Relaxed structures: amorphous Ge21Se59.2Te19.8

A learned potential made each cell by melting and quenching, and set its density. DFT then relaxed only the atoms.

A cell of the glass (Ge17Se48Te16), relaxed in r2SCAN-D3:
81
Lattice="13.9359 0 0 0 13.9359 0 0 0 13.9359" pbc="T T T"
Te 6.84 0.763 0.21
Se 10.625 2.278 0.391
Te 5.747 3.559 0.528
Te 2.591 7.454 0.503
Se 9.364 6.534 0.913
Se 10.824 8.459 0.9
Se 3.001 13.43 1.295
Te 13.799 10.942 1.451
Ge 8.663 1.884 1.694
Se 12.334 1.728 1.935
Se 7.626 3.983 2.207
Te 3.531 5.37 2.154
Se 13.532 3.73 2.327
Te 5.829 11.277 2.31
Te 10.437 12.761 2.301
Se 3.691 9.83 2.433
Se 7.369 9.305 2.57
Ge 2.095 11.624 2.599
Se 9.007 0.615 3.668
Se 3.404 2.091 3.88
Se 0.224 0.098 4.034
Te 5.63 0.836 4.061
Te 12.349 12.225 4.18
Se 4.04 6.707 4.343
Ge 12.798 4.515 4.442
Se 13.528 6.781 4.362
Se 10.411 4.329 4.682
Ge 7.405 8.483 4.842
Se 1.866 12.312 4.847
Se 9.796 8.079 4.933
Se 6.236 6.343 4.974
Se 6.53 2.932 5.244
Se 3.393 10.072 5.679
Te 2.858 2.62 6.293
Ge 10.167 6.145 6.25
Te 11.562 1.797 6.433
Se 13.62 3.372 6.367
Se 13.356 9.695 6.581
Ge 13.602 7.338 6.676
Se 6.868 9.833 6.676
Se 5.318 2.758 7.213
Te 9.311 12.808 7.203
Se 1.792 6.508 7.316
Se 8.328 5.303 7.535
Se 13.07 13.917 7.501
Se 11.818 6.372 7.918
Ge 3.413 10.637 7.865
Ge 8.999 9.638 7.986
Se 5.015 12.645 8.02
Ge 13.836 10.29 8.827
Se 1.628 11.91 8.857
Ge 11.311 13.231 8.918
Ge 7.365 12.535 8.953
Te 9.939 2.847 9.233
Te 7.833 7.14 9.241
Ge 2.259 7.561 9.394
Se 4.135 9.014 9.435
Se 3.118 1.581 9.676
Se 7.821 10.571 10.075
Se 12.029 11.253 10.066
Se 6.924 0.546 10.239
Ge 4.645 13.795 10.158
Se 0.23 8.419 10.278
Se 10.873 0.844 10.643
Se 0.098 3.511 10.726
Se 3.315 5.915 10.757
Se 8.415 3.713 11.206
Ge 9.055 5.982 11.383
Ge 1.625 1.88 11.521
Se 11.329 6.445 11.6
Ge 1.567 4.906 12
Se 4.397 12.378 12.01
Se 0.511 13.861 12.133
Te 10.881 9 12.37
Se 10.642 11.874 13.131
Ge 2.275 12.588 13.113
Se 7.777 6.925 13.22
Se 1.291 10.451 13.237
Se 2.622 3.155 13.28
Se 0.471 6.368 13.504
Te 8.205 12.156 13.593

A cell of the glass (Ge17Se48Te16), relaxed in r2SCAN-D3:
81
Lattice="13.9359 0 0 0 13.9359 0 0 0 13.9359" pbc="T T T"
Se 2.818 8.721 0.008
Se 7.774 10.731 0.22
Se 5.807 2.953 0.733
Se 5.231 13.553 1.009
Se 2.077 2.885 1.241
Ge 6.779 5.065 1.171
Se 8.764 0.544 1.403
Se 4.723 6.163 1.498
Ge 0.98 0.802 1.618
Te 0.198 10.604 1.775
Te 3.448 11.969 1.828
Se 12.613 0.987 2.22
Te 5.349 8.444 2.623
Se 7.865 8.212 2.656
Ge 6.902 13.669 2.691
Te 12.465 8.763 2.895
Se 10.434 10.319 2.982
Se 7.82 4.425 3.218
Se 2.069 13.481 3.341
Se 4.369 2.271 3.775
Se 7.608 11.744 3.779
Se 11.077 12.173 4.207
Ge 8.102 6.515 4.358
Se 6.098 0.894 4.603
Te 0.694 3.993 4.573
Te 0.73 6.703 4.704
Se 10.461 6.261 4.82
Te 5.295 10.936 4.836
Te 3.424 7.498 5.018
Te 4.873 4.379 5.15
Se 2.642 9.838 5.288
Se 12.463 0.886 5.888
Se 6.693 6.979 6.102
Ge 2.608 3.643 6.294
Se 2.498 1.255 6.436
Se 10.529 11.581 6.46
Te 13.332 9.374 7.069
Te 6.667 10.064 7.126
Te 10.658 7.127 7.198
Se 0.471 11.725 7.182
Ge 12.344 12.891 7.277
Se 9.621 3.045 7.722
Ge 11.71 1.915 7.886
Se 6.851 12.467 8.046
Se 4.06 6.175 8.246
Se 4.51 12.82 8.237
Se 5.632 2.529 8.323
Se 2.142 4.843 8.326
Se 13.057 3.759 8.52
Ge 10.922 4.853 8.519
Se 1.895 1.113 8.707
Se 0.652 8.102 8.858
Se 11.762 0.021 9.323
Ge 4.189 0.95 9.342
Se 7.512 5.807 9.268
Ge 5.459 4.651 9.397
Se 11.22 9.632 9.596
Ge 13.321 9.114 10.592
Se 7.853 9.249 10.602
Se 10.756 5.309 10.838
Ge 8.456 5.007 11.305
Se 0.579 10.981 11.449
Se 8.032 2.677 11.489
Se 4.689 11.052 11.506
Se 8.094 13.154 11.514
Se 4.632 4.722 11.599
Se 9.949 9.152 11.616
Te 4.201 8.568 11.842
Te 4.345 0.723 11.892
Ge 7.033 11.071 11.909
Ge 5.825 2.803 12.328
Se 11.591 1.97 12.516
Se 13.073 7.88 12.617
Te 1.154 3.563 12.909
Ge 0.651 9.572 13.367
Se 12.664 3.818 13.505
Te 8.346 6.387 13.506
Se 11.234 12.161 13.46
Se 0.725 13.579 13.511
Ge 8.944 12.747 13.715
Ge 12.373 0.224 13.921

A cell of the glass (Ge17Se48Te16), relaxed in r2SCAN-D3:
81
Lattice="13.9359 0 0 0 13.9359 0 0 0 13.9359" pbc="T T T"
Ge 1.8 1.825 0.014
Se 0.449 6.027 0.057
Ge 12.108 5.848 0.748
Te 8.259 11.975 0.726
Ge 12.163 2.305 1.036
Se 5.427 9.394 1.107
Te 5.544 11.945 1.185
Se 6.226 1.431 1.297
Ge 1.116 7.896 1.362
Se 11.406 7.998 1.428
Ge 8.605 1.585 1.877
Se 12.806 0.424 2.305
Te 2.426 2.838 2.292
Se 11.991 4.201 2.497
Se 2.903 7.335 2.83
Se 13.25 8.605 2.762
Te 8.927 13.21 3.037
Te 8.829 3.514 3.622
Se 8.06 8.643 3.599
Se 2.103 12.85 3.62
Ge 1.627 1.197 4.132
Se 6.556 2.71 4.587
Te 10.239 9.361 4.633
Te 12.999 1.474 4.676
Se 4.412 10.136 4.687
Se 0.591 5.048 4.894
Ge 1.786 7.102 4.927
Se 7.363 6.949 5.066
Se 5.544 12.063 5.399
Se 0.813 9.142 5.626
Ge 3.427 13.132 5.581
Se 3.128 1.5 5.976
Te 11.002 12.799 6.219
Se 3.709 6.675 6.278
Se 9.19 10.901 6.427
Ge 2.879 9.956 6.548
Se 11.502 6.212 6.754
Ge 7.01 2.621 6.913
Se 9.313 3.237 6.981
Se 6.986 8.288 6.998
Se 1.327 4.363 7.066
Se 5.277 4.145 7.403
Se 2.469 12.048 7.477
Te 13.403 2.77 7.733
Se 6.406 0.581 7.956
Te 11.548 8.425 8.05
Se 10.442 0.162 8.311
Te 3.557 8.19 8.318
Ge 11.789 4.69 8.562
Se 13.275 11.681 8.788
Te 8.337 7.27 8.908
Te 13.89 7.671 9.237
Se 9.79 3.61 9.302
Se 4.135 3.493 9.38
Te 7.772 11.322 9.41
Ge 5.263 1.449 9.853
Ge 11.393 12.595 9.904
Se 1.666 0.898 10.026
Se 6.564 5.749 10.027
Se 12.789 5.725 10.484
Se 3.765 13.705 10.559
Se 9.906 10.851 10.697
Se 0.503 11.095 10.769
Se 4.286 10.389 11.25
Se 7.001 1.803 11.43
Ge 0.56 13.37 11.531
Te 6.225 12.035 11.581
Te 10.035 7.229 11.716
Se 12.179 13.928 11.709
Ge 6.387 6.45 12.278
Se 3.455 3.038 12.612
Se 4.017 6.816 12.679
Se 7.946 8.129 12.957
Se 13.636 2.725 13.106
Se 10.457 5.143 13.139
Ge 3.979 9.088 13.218
Ge 5.78 2.74 13.273
Se 1.673 13.407 13.671
Se 1.761 9.68 13.849
Se 10.033 1.844 13.914
Se 6.841 4.749 13.907

A cell of the glass (Ge17Se48Te16), relaxed in r2SCAN-D3:
81
Lattice="13.9359 0 0 0 13.9359 0 0 0 13.9359" pbc="T T T"
Se 0.014 2.192 0.347
Se 2.259 7.703 0.291
Se 11.617 7.23 0.447
Te 6.802 10.624 0.437
Se 7.87 8.3 0.638
Se 6.571 3.35 0.755
Se 12.048 12.684 0.804
Se 9.94 1.615 0.905
Ge 9.734 13.175 0.933
Te 6.423 0.789 1.007
Se 0.249 10.019 1.256
Ge 12.197 1.018 1.439
Te 3.412 11.779 1.94
Ge 0.388 3.121 2.508
Se 4.592 9.589 2.598
Te 2.984 7.595 2.746
Te 13.631 5.605 2.896
Se 2.691 3.339 3.062
Se 8.93 12.73 3.118
Se 13.377 8.983 3.236
Se 3.072 1.003 3.251
Te 9.369 10.252 3.307
Ge 5.467 1.014 3.419
Te 12.855 1.502 3.905
Se 6.327 3.074 4.215
Se 7.325 6.785 4.301
Te 11.841 10.527 4.52
Se 6.03 13.116 4.825
Se 2.202 12.711 5.312
Se 10.044 4.24 5.498
Te 13.381 5.166 5.558
Se 5.891 8.029 5.673
Se 1.935 4.825 6.18
Ge 8.305 5.693 6.181
Se 1.799 8.688 6.273
Ge 4.249 13.331 6.419
Ge 6.516 2.578 6.538
Te 0.914 11.044 6.759
Se 8.192 11.033 6.964
Se 8.425 1.264 7.232
Ge 7.446 8.813 7.317
Se 9.363 7.448 7.357
Te 4.241 1.772 7.457
Se 12.227 1.852 7.511
Ge 10.094 2.932 7.51
Se 6.607 4.732 7.533
Se 4.484 11.677 8.123
Te 11.734 12.187 8.05
Ge 1.693 5.653 8.363
Se 2.268 7.989 8.499
Se 12.197 9.709 8.528
Se 9.991 4.496 9.319
Se 13.435 5.227 9.291
Ge 8.136 11.606 9.261
Se 6.347 8.694 9.439
Ge 13.186 2.842 9.5
Se 3.629 4.898 9.513
Se 1.324 1.724 9.846
Te 5.934 12.893 9.787
Se 10.095 12.85 9.863
Se 0.913 11.9 10.393
Se 8.239 9.565 10.527
Ge 13.304 10.077 10.605
Ge 2.661 3.345 11.007
Se 7.93 1.792 11.269
Se 11.957 1.883 11.311
Ge 9.922 3.108 11.254
Te 6.631 5.746 11.429
Se 0.351 8.187 11.626
Se 4.366 1.957 11.891
Te 10.339 6.809 12.185
Se 11.55 10.413 12.182
Ge 6.35 3.298 12.319
Se 1.513 4.549 12.704
Te 1.149 12.595 12.793
Se 3.319 6.13 12.854
Se 8.532 12.055 13.12
Se 9.823 4.507 13.156
Se 3.604 11.99 13.348
Ge 12.928 8.943 13.456
Se 6.191 6.858 13.744

A cell of the glass (Ge17Se48Te16), relaxed in r2SCAN-D3:
81
Lattice="13.9359 0 0 0 13.9359 0 0 0 13.9359" pbc="T T T"
Te 10.191 5.07 0.044
Se 3.308 8.993 0.095
Se 3.172 3.366 0.425
Te 0.927 8.12 0.381
Se 4.661 7.143 0.583
Ge 8.823 10.528 0.792
Se 7.274 12.264 1.255
Te 11.845 6.629 1.524
Se 6.859 2.955 1.673
Se 8.067 8.401 1.665
Se 10.985 10.91 1.704
Te 0.85 12.944 1.854
Se 4.283 0.24 2.658
Se 10.17 0.419 2.759
Te 0.259 9.123 2.858
Te 9.876 7.64 3.255
Ge 5.418 2.159 3.385
Te 1.895 0.825 3.551
Ge 10.327 12.147 3.6
Se 0.443 4.84 3.866
Se 10.356 3.721 4.129
Se 3.839 3.79 4.096
Se 2.102 8.26 4.388
Se 8.154 11.845 4.511
Se 5.665 8.879 4.679
Ge 10.748 1.462 4.754
Se 5.469 5.243 4.964
Se 12.223 11.981 5.02
Ge 12.561 3.937 5.054
Te 3.154 11.816 5.19
Se 6.776 1.641 5.277
Se 13.072 1.634 5.281
Ge 0.946 6.513 5.475
Te 7.784 8.065 5.817
Se 12.743 7.277 6.217
Ge 6.459 3.68 6.454
Ge 4.634 10.097 6.459
Ge 8.197 10.545 6.488
Se 9.777 0.65 6.786
Se 1.23 11.462 6.798
Ge 11.146 12.658 7.025
Se 8.632 4.459 7.057
Se 12.272 5.166 7.107
Se 1.651 3.465 7.334
Se 2.237 5.792 7.365
Se 3.77 0.308 7.617
Se 6.288 11.233 7.718
Se 3.27 8.824 7.964
Se 10.002 10.798 7.98
Ge 1.858 13.095 8.452
Ge 3.419 2.451 8.558
Se 5.559 3.418 8.646
Te 5.228 7.308 8.644
Se 0.031 0.674 8.739
Se 9.417 7.508 8.838
Se 12.529 12.771 8.956
Se 8.022 5.632 9.058
Te 13.36 4.065 10.17
Se 10.861 4.189 10.25
Se 1.067 9.751 10.222
Ge 10.757 6.548 10.616
Te 2.308 11.856 10.728
Se 2.831 1.927 10.811
Se 13.007 7.239 10.763
Se 5.811 8.033 10.991
Te 12.538 9.814 11.155
Se 2.716 5.883 11.265
Te 7.548 11.94 11.302
Te 10.759 0.558 11.506
Ge 2.246 3.775 12.219
Se 6.324 4.427 12.234
Ge 4.825 6.29 12.296
Se 9.326 10.475 12.361
Se 9.334 6.907 12.483
Se 13.873 3.681 12.684
Se 5.353 0.645 12.757
Te 12.57 12.907 12.755
Ge 7.476 13.643 13.23
Se 9.183 1.389 13.317
Se 0.627 0.364 13.614
Ge 5.399 2.828 13.732

A cell of the glass (Ge17Se48Te16), relaxed in r2SCAN-D3:
81
Lattice="13.9359 0 0 0 13.9359 0 0 0 13.9359" pbc="T T T"
Se 13.19 2.312 0.094
Se 0.606 7 0.171
Ge 1.271 9.26 0.673
Se 11.846 12.768 0.757
Se 1.523 13.033 0.874
Se 3.543 9.865 1.018
Se 7.071 8.314 1.136
Se 6.626 12.734 1.533
Te 5.993 2.206 1.838
Te 8.367 0.674 1.861
Se 2.567 2.561 1.95
Se 6.518 4.698 1.997
Te 9.397 7.879 2.214
Ge 13.658 12.126 2.16
Se 11.528 5.091 2.342
Se 13.787 9.776 2.494
Se 3.073 7.025 3.087
Te 9.803 3.361 3.295
Ge 3.753 9.283 3.308
Te 9.651 10.551 3.333
Se 1.204 3.852 3.445
Se 6.089 9.597 3.782
Ge 6.109 12.001 3.773
Se 12.454 6.078 4.237
Se 3.875 12.785 4.157
Se 13.633 13.135 4.333
Se 8.657 6.994 4.514
Se 11.377 13.718 4.626
Se 11.091 2.092 5.077
Se 11.308 9.8 5.088
Te 2.705 10.757 5.17
Se 2.585 3.996 5.303
Ge 3.107 6.335 5.34
Te 8.059 12.566 5.412
Ge 10.826 7.449 5.45
Te 6.883 3.113 5.733
Se 5.32 6.462 6.161
Se 1.46 7.577 6.539
Te 6.915 0.7 6.922
Te 9.073 4.558 6.905
Te 0.606 1.538 7.419
Se 11.073 6.896 7.627
Se 5.911 9.905 7.736
Se 12.363 0.431 8.145
Te 13.629 3.988 8.149
Ge 5.013 7.749 8.104
Ge 2.624 7.988 8.58
Se 4.177 13.208 8.914
Se 9.597 3.293 9.056
Se 2.194 10.24 9.088
Se 3.692 3.542 9.332
Ge 4.456 10.903 9.342
Se 8.108 12.505 9.449
Te 6.064 2.707 9.627
Se 6.066 6.609 9.888
Se 8.727 8.735 9.973
Se 11.737 11.246 10.206
Se 12.619 7.665 10.316
Ge 12.604 1.115 10.403
Se 2.096 6.743 10.512
Se 13.419 3.371 10.619
Ge 4.114 5.484 10.624
Ge 10.844 9.171 10.92
Ge 7.611 10.674 10.885
Ge 9.931 12.563 10.993
Te 9.581 4.818 11.116
Te 3.614 0.192 11.209
Se 0.243 13.571 11.375
Se 5.337 10.36 11.48
Se 10.534 0.841 11.585
Se 5.845 1.258 11.757
Ge 13.266 8.272 12.547
Se 0.681 10.229 12.557
Se 8.255 3.494 12.825
Se 8.782 11.495 12.794
Se 4.322 5.033 12.95
Se 7.544 7.245 13.016
Se 11.079 8.886 13.28
Ge 13.625 0.016 13.639
Te 1.632 3.137 13.609
Ge 6.642 5.092 13.57
